Relaxed structures: amorphous Al43Si40La17 oxide

A learned potential made each cell by melting and quenching, and set its density. DFT then relaxed only the atoms.

A cell of the glass (Al13La5O51Si12), relaxed in r2SCAN:
81
Lattice="10.3672 0 0 0 10.3672 0 0 0 10.3672" pbc="T T T"
O 5.781 8.468 0.226
La 9.641 3.701 0.363
O 4.975 5.605 0.455
O 10.064 8.078 0.641
Al 4.51 7.27 0.662
Si 5.973 10.005 0.795
La 7.86 7.495 0.898
O 3.919 3.133 0.968
Al 0.541 6.592 1.132
O 8.05 2.14 1.203
Si 2.342 2.976 1.221
O 7.464 9.893 1.509
O 1.735 4.4 1.711
O 4.855 0.084 1.819
O 9.522 5.659 1.916
O 1.9 1.883 2.372
O 4.705 7.448 2.423
Al 8.159 0.893 2.49
O 1.64 6.865 2.523
O 9.849 0.681 2.905
O 9.927 3.203 2.974
Al 2.161 5.248 3.23
Si 0.471 1.859 3.337
O 7.243 7.667 3.397
Al 9.687 4.854 3.565
O 1.919 9.301 3.601
La 3.656 0.247 3.67
Si 5.639 7.423 3.728
O 7.182 1.123 3.93
O 3.605 4.604 3.858
Si 1.254 7.896 3.889
O 10.013 7.86 4.008
O 5.953 3.377 4.239
O 0.853 4.999 4.395
O 5.703 5.995 4.495
Si 4.957 4.573 4.712
O 8.574 5.552 4.746
Al 8.497 7.362 4.668
O 1.17 1.831 4.793
O 5.123 8.508 4.834
Si 6.335 1.966 5.001
O 1.99 7.1 5.09
O 4.942 1.234 5.479
Al 1.418 5.726 6.053
O 4.837 4.397 6.314
O 8.058 7.859 6.331
O 7.151 2.361 6.386
Al 1.081 2.63 6.361
O 2.097 4.076 6.493
O 9.742 2.957 6.642
Al 5.264 8.359 6.579
La 8.06 4.792 6.929
O 8.822 0.059 6.964
O 10.365 5.666 7.143
Al 8.614 1.744 7.229
O 6.35 9.539 7.297
Al 3.505 4.655 7.394
O 3.692 8.919 7.362
Si 7.947 9.144 7.393
O 2.689 6.261 7.494
O 1.762 1.656 7.679
O 5.126 6.967 7.671
La 4.511 0.826 7.935
Si 3.612 7.456 8.175
O 0.403 7.837 8.426
Si 10.3 6.321 8.646
O 8.379 2.399 8.87
O 3.88 3.952 8.906
O 8.362 8.835 8.963
O 8.765 5.801 9.085
Si 1.642 1.178 9.235
O 0.368 0.254 9.529
Al 10.086 9.03 9.469
O 3.083 0.604 9.605
O 3.342 7.561 9.76
O 6.111 0.671 9.883
O 6.204 3.51 9.968
O 0.74 5.704 9.956
Al 7.14 2.076 10.08
O 1.429 2.551 10.253
Si 4.747 4.11 10.264

A cell of the glass (Al13La5O51Si12), relaxed in r2SCAN:
81
Lattice="10.3672 0 0 0 10.3672 0 0 0 10.3672" pbc="T T T"
O 7.242 0.568 0.08
O 5.46 5.375 0.219
Al 8.534 9.216 0.767
Al 5.802 10.211 0.771
Al 5.963 3.863 0.949
O 6.699 8.618 0.893
O 7.665 3.373 0.956
O 9.222 7.622 1.151
Si 1.517 2.232 1.45
La 3.303 5.417 1.478
O 1.874 0.576 1.66
O 10.322 2.301 1.76
O 0.842 5.945 1.885
O 4.473 7.307 1.915
Si 10.31 7.24 2.231
Si 5.839 8.072 2.199
O 8.683 10.122 2.258
O 0.998 8.564 2.407
O 2.335 3.167 2.521
O 5.215 4.069 2.539
La 9.425 4.118 2.533
O 5.297 9.656 2.637
Si 1.41 10.033 2.978
O 6.853 7.492 3.295
O 9.452 6.787 3.588
Si 9.001 0.374 3.66
O 7.566 5.024 3.79
O 0.293 0.395 3.905
O 8.444 1.855 4.001
O 2.633 10.011 4.001
Al 5.927 4.378 4.097
O 2.938 5.396 4.053
Al 2.381 3.704 4.223
Si 7.911 6.607 4.163
Al 4.295 9.512 4.197
O 0.691 3.67 4.734
O 4.161 7.869 4.702
O 8.533 9.695 4.844
O 6.081 2.905 5.119
Si 3.858 6.331 5.084
O 5.223 5.517 5.163
O 3.207 2.554 5.272
Al 7.723 2.381 5.543
O 4.672 0.209 5.56
O 7.835 6.838 5.709
Al 4.766 1.974 5.86
O 8.862 3.479 6.179
Si 0.041 3.863 6.223
La 1.829 0.757 6.331
Si 8.357 10.082 6.405
O 7.342 0.963 6.497
O 3.043 6.356 6.512
O 0.22 5.391 6.707
O 9.809 0.118 7.031
O 0.87 2.881 7.286
O 7.646 8.973 7.326
Al 7.592 7.181 7.376
O 4.694 1.79 7.649
O 3.075 8.799 7.685
Si 2.706 7.202 7.828
La 5.367 9.663 7.845
O 5.989 7.126 8.092
O 4.851 4.35 8.15
Si 10.334 5.999 8.209
O 1.128 7.201 8.302
O 8.882 6.617 8.357
O 1.467 0.499 8.609
O 6.958 2.764 8.624
Si 5.35 2.926 8.705
Al 10.07 0.438 8.769
Al 5.096 5.882 8.952
Al 0.614 3.124 9.082
O 3.47 6.67 9.178
O 9.55 2.038 9.325
O 0.268 4.813 9.263
Al 7.879 2.193 9.992
La 2.186 9.293 10.032
O 9.792 9.632 9.962
O 4.463 9.942 10.056
O 5.042 2.687 10.313
O 1.82 2.764 10.33

A cell of the glass (Al13La5O51Si12), relaxed in r2SCAN:
81
Lattice="10.3672 0 0 0 10.3672 0 0 0 10.3672" pbc="T T T"
Si 8.321 1.522 0.021
O 0.626 3.377 0.006
O 3.895 2.509 0.382
O 6.769 1.819 0.488
O 1.346 7.109 0.535
O 6.286 4.509 0.674
Si 2.499 5.942 0.729
Al 5.602 6.673 0.734
O 9.065 4.791 0.876
O 5.61 8.524 0.89
Si 1.586 8.624 1.04
O 3.971 6.344 1.196
O 0.351 9.626 1.155
O 9.211 1.543 1.4
O 1.953 1.594 1.448
Al 0.303 4.143 1.594
Si 7.552 4.992 1.576
O 1.827 4.928 1.775
O 7.026 6.509 1.846
O 4.235 0.164 1.915
Al 0.349 0.773 2.011
Si 3.611 1.694 2.084
Si 5.225 9.293 2.284
O 2.181 8.447 2.531
O 4.851 2.604 2.751
O 7.477 4.251 2.992
O 10.158 3.581 3.122
O 6.504 9.844 3.108
La 7.207 1.911 3.159
O 4.59 8.186 3.36
O 3.002 1.663 3.739
O 0.375 0.61 3.782
Si 3.022 8.162 3.872
La 6.556 5.92 4.48
O 2.71 6.715 4.543
Al 1.961 0.558 4.607
Al 4.324 2.669 4.617
Si 9.96 4.084 4.637
O 8.189 0.448 4.799
Al 7.074 9.424 4.806
O 2.693 9.376 4.869
O 3.748 4.319 4.954
O 8.951 5.306 4.98
O 7.657 7.784 5.037
O 6.04 2.616 5.122
O 1.076 4.584 5.153
Si 2.53 5.296 5.332
Al 9.779 1.046 5.445
O 9.343 2.795 5.428
O 5.765 9.675 5.923
O 1.179 1.217 6.056
O 3.744 1.618 6.268
Al 4.624 0.177 6.853
O 2.512 5.667 6.938
O 6.599 5.689 6.863
La 9.048 6.617 6.908
La 7.288 2.202 7.041
O 9.21 0.665 7.115
Al 2.277 1.861 7.24
O 3.499 9.551 7.821
O 8.38 8.45 8.04
O 5.778 0.773 8.104
O 2.254 3.319 8.209
Si 1.906 4.92 8.242
O 0.285 5.097 8.324
Al 9.46 9.822 8.323
Si 6.541 5.286 8.441
O 0.76 9.236 8.374
O 5.849 3.794 8.653
O 8.165 5.168 8.711
Si 2.233 9.745 8.812
O 2.087 1.049 8.878
La 6.37 9.111 8.985
O 8.699 2.644 9.277
O 5.956 6.554 9.333
Al 9.518 4.219 9.475
O 2.68 5.374 9.572
O 8.419 0.07 9.673
Al 2.15 2.424 10.106
Al 5.578 3.065 10.301
O 2.636 9.226 10.293

A cell of the glass (Al13La5O51Si12), relaxed in r2SCAN:
81
Lattice="10.3672 0 0 0 10.3672 0 0 0 10.3672" pbc="T T T"
Si 2.947 6.357 0.224
Si 5.836 5.582 0.386
O 10.149 7.364 0.474
O 7.594 9.145 0.634
O 6.098 3.977 0.744
La 2.319 2.598 1.02
O 2.827 7.767 0.984
O 2.389 5.144 1.098
O 6.426 1.501 1.246
Al 2.224 9.418 1.171
Al 9.148 8.515 1.475
O 5.518 6.343 1.808
O 0.537 9.313 1.913
Al 7.018 10.303 1.929
O 0.144 3.845 2.084
O 3.054 0.242 2.158
Al 6.323 2.945 2.397
O 0.094 1.464 2.516
La 0.671 5.956 2.623
O 8.66 9.977 2.649
O 8.044 2.881 2.822
O 8.972 7.28 2.804
Si 9.647 2.843 3.024
O 5.82 9.772 3.022
Si 10.219 10.327 3.056
Al 4.392 0.334 3.327
O 4.844 2.111 3.375
O 5.618 4.35 3.443
Si 5.509 5.961 3.382
O 6.766 6.647 4.113
O 2.934 4.426 4.304
O 4.334 6.595 4.344
Si 8.367 6.865 4.27
O 1.699 6.808 4.42
O 0.236 9.993 4.546
O 10.008 2.982 4.579
Al 4.397 3.418 4.614
O 9.14 5.541 4.772
Si 2.908 5.913 4.955
O 4.044 10.125 5.029
O 8.352 8.081 5.323
O 3.624 2.257 5.826
Al 9.314 4.015 5.759
O 5.078 4.288 6.045
La 5.871 8.325 6.009
Si 4.235 0.819 6.228
O 7.777 3.338 6.412
O 5.838 0.884 6.517
La 9.909 9.166 6.498
O 2.801 5.923 6.607
Al 6.532 4.453 6.953
O 7.007 6.094 7.134
O 8.694 0.954 7.187
O 0.006 4.159 7.166
Al 7.081 1.834 7.397
O 4.39 7.962 7.533
O 3.439 0.514 7.65
Al 2.813 7.346 7.643
O 1.757 8.785 7.644
O 0.84 0.796 7.845
La 3.603 3.573 7.874
O 7.333 8.658 8.118
O 6.103 3.285 8.316
O 9.547 7.146 8.282
Si 2.118 10.236 8.341
Si 9.708 1.091 8.46
Al 7.7 6.96 8.456
Si 0.165 3.796 8.713
O 6.816 1.043 9.077
O 9.571 2.54 9.15
O 1.654 3.339 9.164
O 1.88 6.614 9.205
Al 7.618 9.851 9.365
O 9.368 10.206 9.397
Si 0.119 6.604 9.473
O 10.142 5.046 9.675
O 4.373 5.846 9.926
O 7.035 6.234 9.922
O 2.155 10.218 9.947
Al 5.913 2.356 10.022
O 4.123 2.49 10.004

A cell of the glass (Al13La5O51Si12), relaxed in r2SCAN:
81
Lattice="10.3672 0 0 0 10.3672 0 0 0 10.3672" pbc="T T T"
Si 1.546 4.723 0.039
O 9.673 8.277 0.058
Si 6.834 6.582 0.187
O 5.511 5.532 0.343
O 1.087 3.224 0.488
Si 1.158 1.585 0.706
O 10.028 0.927 0.9
La 7.194 3.424 0.91
O 6.404 7.947 1.084
Si 5.798 9.453 1.12
O 1.808 5.715 1.293
O 6.938 0.188 1.381
O 8.016 6.294 1.374
Al 9.256 7.679 1.584
Al 8.623 0.39 1.853
O 2.219 1.294 1.867
O 4.701 9.385 2.296
O 3.541 3.743 2.618
Si 1.53 6.675 2.566
O 2.453 7.997 2.571
O 8.931 9.165 2.644
O 10.343 6.929 2.713
O 8.4 1.856 2.87
O 6.53 4.28 3.002
Al 3.099 2.137 3.077
O 4.503 6.685 3.053
Si 3.921 8.355 3.314
Al 3.742 5.166 3.504
O 4.703 1.733 3.728
La 6.8 6.465 3.806
O 2.101 5.824 3.893
Al 5.613 3.213 4.045
O 3.184 9.572 4.339
Al 9.296 9.304 4.413
O 2.111 1.728 4.548
Si 8.21 1.755 4.488
O 5.144 8.285 4.635
O 0.544 9.89 4.714
O 8.061 0.156 4.835
O 4.729 4.502 4.92
Si 2.002 0.091 5.025
O 6.81 2.377 5.035
O 8.698 7.757 5.08
O 9.415 2.498 5.269
La 5.372 0.282 5.473
Al 1.873 5.802 5.67
O 2.294 4.185 6.053
O 0.316 6.266 6.059
O 6.25 6.44 6.248
Al 4.83 7.484 6.213
Al 2.268 2.39 6.288
O 3.439 6.4 6.33
Si 9.533 7.304 6.433
O 2.617 0.439 6.518
Al 4.031 4.499 6.611
Si 9.648 2.526 6.893
O 3.888 2.721 7.064
O 10.12 8.61 7.104
O 0.807 2.243 7.226
O 5.086 8.854 7.265
O 8.799 1.235 7.47
O 8.585 6.447 7.488
O 9.052 3.84 7.562
O 6.036 1.031 7.695
Al 6.803 6 7.858
O 5.143 4.982 8.11
Si 7.481 1.031 8.422
Al 9.283 5.189 8.59
Al 6.088 9.012 8.682
O 7.655 9.805 8.797
La 3.898 1.288 8.916
La 10.217 9.803 8.969
O 6.478 7.318 9.06
O 0.388 5.301 9.455
O 7.666 5.273 9.455
O 3.008 4.718 9.626
O 1.729 0.88 9.717
O 7.677 1.988 9.68
Si 4.63 4.592 9.663
O 5.127 9.735 10.007
O 5.029 3.084 10.068

A cell of the glass (Al13La5O51Si12), relaxed in r2SCAN:
81
Lattice="10.3672 0 0 0 10.3672 0 0 0 10.3672" pbc="T T T"
O 4.007 0.944 0.125
O 4.349 3.88 0.211
La 9.446 9.61 0.391
Al 0.799 2.585 0.683
La 2.1 7.196 0.664
Si 7.788 5.985 0.843
O 7.485 7.625 0.927
Al 3.893 2.399 1.124
O 2.088 9.34 1.234
Si 6.336 8.737 1.252
O 9.209 5.763 1.542
O 9.73 2.414 1.614
O 6.582 5.279 1.654
O 7.243 10.06 1.697
O 2.24 2.545 1.782
Al 5.021 4.684 1.782
O 3.679 5.665 2.346
O 5.145 8.456 2.26
O 9.809 8.731 2.331
O 4.92 3.004 2.49
O 1.214 6.069 2.898
Si 9.549 2.607 3.185
Al 9.817 5.715 3.151
Al 7.364 0.278 3.385
Al 2.112 2.589 3.635
Si 2.618 5.629 3.602
La 3.751 9.513 3.729
O 8.302 1.734 3.75
O 9.39 4.113 3.801
Si 9.454 8.491 3.867
O 5.772 0.615 3.977
O 0.49 2.087 4.029
O 3.377 1.522 4.122
Al 5.014 2.195 4.154
O 2.506 4.171 4.237
O 9.243 6.946 4.236
O 8.111 9.339 4.325
O 3.063 6.803 4.681
O 0.342 9.144 4.678
O 5.149 8.265 5.253
O 5.648 3.149 5.479
Si 4.263 7.035 5.814
O 5.055 5.634 5.864
O 2.537 9.64 5.935
Si 0.917 9.539 6.114
La 9.106 2.701 6.174
Si 5.827 4.366 6.513
La 7.057 9.001 6.576
O 0.2 0.508 6.7
O 7.575 1.111 6.813
O 7.414 4.704 6.829
O 0.771 8.286 7.161
O 3.695 7.538 7.26
O 8.823 7.151 7.522
O 0.876 3.031 7.598
Al 3.215 9.362 7.579
O 4.949 9.835 7.861
O 0.538 5.683 7.989
O 6.247 7.236 7.966
O 5.29 4.206 8.066
Al 7.546 6.057 8.073
Si 10.33 7.224 8.092
Al 0.729 1.316 8.246
O 2.272 0.343 8.335
Si 7.898 0.972 8.42
O 2.831 4.577 8.44
Si 1.241 4.32 8.524
O 9.278 1.804 8.615
O 8.183 9.76 8.694
Al 4.806 7.801 8.863
Si 4.247 4.758 9.162
O 6.627 1.392 9.33
Al 5.333 0.253 9.419
O 3.2 8.685 9.366
O 0.183 7.746 9.625
O 7.812 5.52 9.674
O 4.368 6.269 9.746
O 0.944 1.069 10.136
O 0.938 4.008 10.076
O 5.684 9.016 10.134
Al 2.492 10.268 10.119
